Relaxed crystal structures

Rb3LuO3 (C2/m), relaxed in HSE06:
{"group": "C2/m", "cell": {"a": 7.571, "b": 12.295, "c": 7.225, "beta": 99.46}, "sites": [["Rb", "4g", 0, 0.2096, 0], ["Rb", "4h", 0, 0.2621, 0.5], ["Rb", "4i", 0.3608, 0, 0.1411], ["Lu", "4i", 0.1744, 0, 0.6496], ["O", "4i", 0.1062, 0, 0.35], ["O", "8j", 0.197, 0.3626, 0.2325]]}

Li3LuO3 (P-31m), relaxed in HSE06:
{"group": "P-31m", "cell": {"a": 5.636, "c": 5.309}, "sites": [["Lu", "2c", "1/3", "2/3", 0], ["O", "6k", 0.3627, 0, 0.2531], ["Li", "6k", 0.317, 0, 0.6277]]}

Li3AuO3 (C2/m), relaxed in HSE06:
{"group": "C2/m", "cell": {"a": 10.265, "b": 3.549, "c": 9.035, "beta": 116.68}, "sites": [["Au", "4i", 0.1113, 0, 0.1816], ["O", "4i", 0.8891, 0, 0.0443], ["O", "4i", 0.1108, 0, 0.3999], ["O", "4i", 0.3247, 0, 0.2933], ["Li", "4i", 0.3365, 0, 0.512], ["Li", "4i", 0.9053, 0, 0.3394], ["Li", "4i", 0.3413, 0, 0.093]]}

Li3BiO3 (P-3), relaxed in HSE06:
{"group": "P-3", "cell": {"a": 5.699, "c": 7.927}, "sites": [["Bi", "2d", "1/3", "2/3", 0.1967], ["O", "6g", 0.3221, 0.9531, 0.3467], ["Li", "6g", 0.2883, -0.0664, 0.5969]]}

Tl3AsO3 (P63), relaxed in HSE06:
{"group": "P6_3", "cell": {"a": 9.178, "c": 4.974}, "sites": [["As", "2b", "2/3", "1/3", 0.465], ["O", "6c", 0.5703, 0.434, 0.3084], ["Tl", "6c", 0.3793, 0.2869, 0.9471]]}

Tl3BO3 (P63/m), relaxed in HSE06:
{"group": "P6_3/m", "cell": {"a": 9.334, "c": 3.848}, "sites": [["B", "2d", "2/3", "1/3", 0.25], ["O", "6h", 0.5676, 0.4046, 0.25], ["Tl", "6h", 0.3568, 0.303, 0.75]]}

Li3AuO3 (C2/m), relaxed in HSE06:
{"group": "C2/m", "cell": {"a": 6.323, "b": 8.748, "c": 5.702, "beta": 105.28}, "sites": [["Au", "4g", 0, 0.1718, 0], ["O", "4i", 0.0781, 0, 0.2468], ["O", "8j", 0.0897, 0.3195, 0.2715], ["Li", "4i", 0.2595, 0, 0.7521], ["Li", "8j", 0.175, 0.3285, 0.625]]}

Cs3AuO3 (C2/m), relaxed in HSE06:
{"group": "C2/m", "cell": {"a": 7.083, "b": 13.204, "c": 7.307, "beta": 94.18}, "sites": [["Cs", "4g", 0, 0.2223, 0], ["Cs", "4h", 0, 0.3063, 0.5], ["Cs", "4i", 0.3225, 0, 0.1538], ["Au", "4i", 0.1547, 0, 0.6627], ["O", "4h", 0, 0.0992, 0.5], ["O", "8j", 0.2932, 0.1091, 0.8077]]}

Cs3AuO3 (C2/m), relaxed in HSE06:
{"group": "C2/m", "cell": {"a": 12.907, "b": 5.893, "c": 10.234, "beta": 116.51}, "sites": [["Au", "4i", 0.0993, 0, 0.1598], ["O", "4i", 0.9212, 0, 0.051], ["O", "4i", 0.1062, 0, 0.3584], ["O", "4i", 0.2705, 0, 0.2441], ["Cs", "4i", 0.351, 0, 0.547], ["Cs", "4i", 0.8769, 0, 0.3086], ["Cs", "4i", 0.3696, 0, 0.0563]]}

Cs3AuO3 (P-1), relaxed in HSE06:
{"group": "P-1", "cell": {"a": 7.54, "b": 7.536, "c": 7.744, "alpha": 81.22, "beta": 105.05, "gamma": 125.32}, "sites": [["Cs", "2i", 0.7767, 0.2406, 0.1028], ["Cs", "2i", 0.7238, 0.3072, 0.5773], ["Cs", "2i", 0.3206, 0.2999, 0.1395], ["Au", "2i", 0.159, 0.1665, 0.6542], ["O", "2i", 0.876, 0.0793, 0.4643], ["O", "2i", 0.1733, 0.4013, 0.7591], ["O", "2i", 0.4306, 0.2235, 0.8313]]}

Li3TlO3 (P-31m), relaxed in HSE06:
{"group": "P-31m", "cell": {"a": 5.663, "c": 5.354}, "sites": [["Tl", "2c", "1/3", "2/3", 0], ["O", "6k", 0.3572, 0, 0.2616], ["Li", "6k", 0.3168, 0, 0.6377]]}
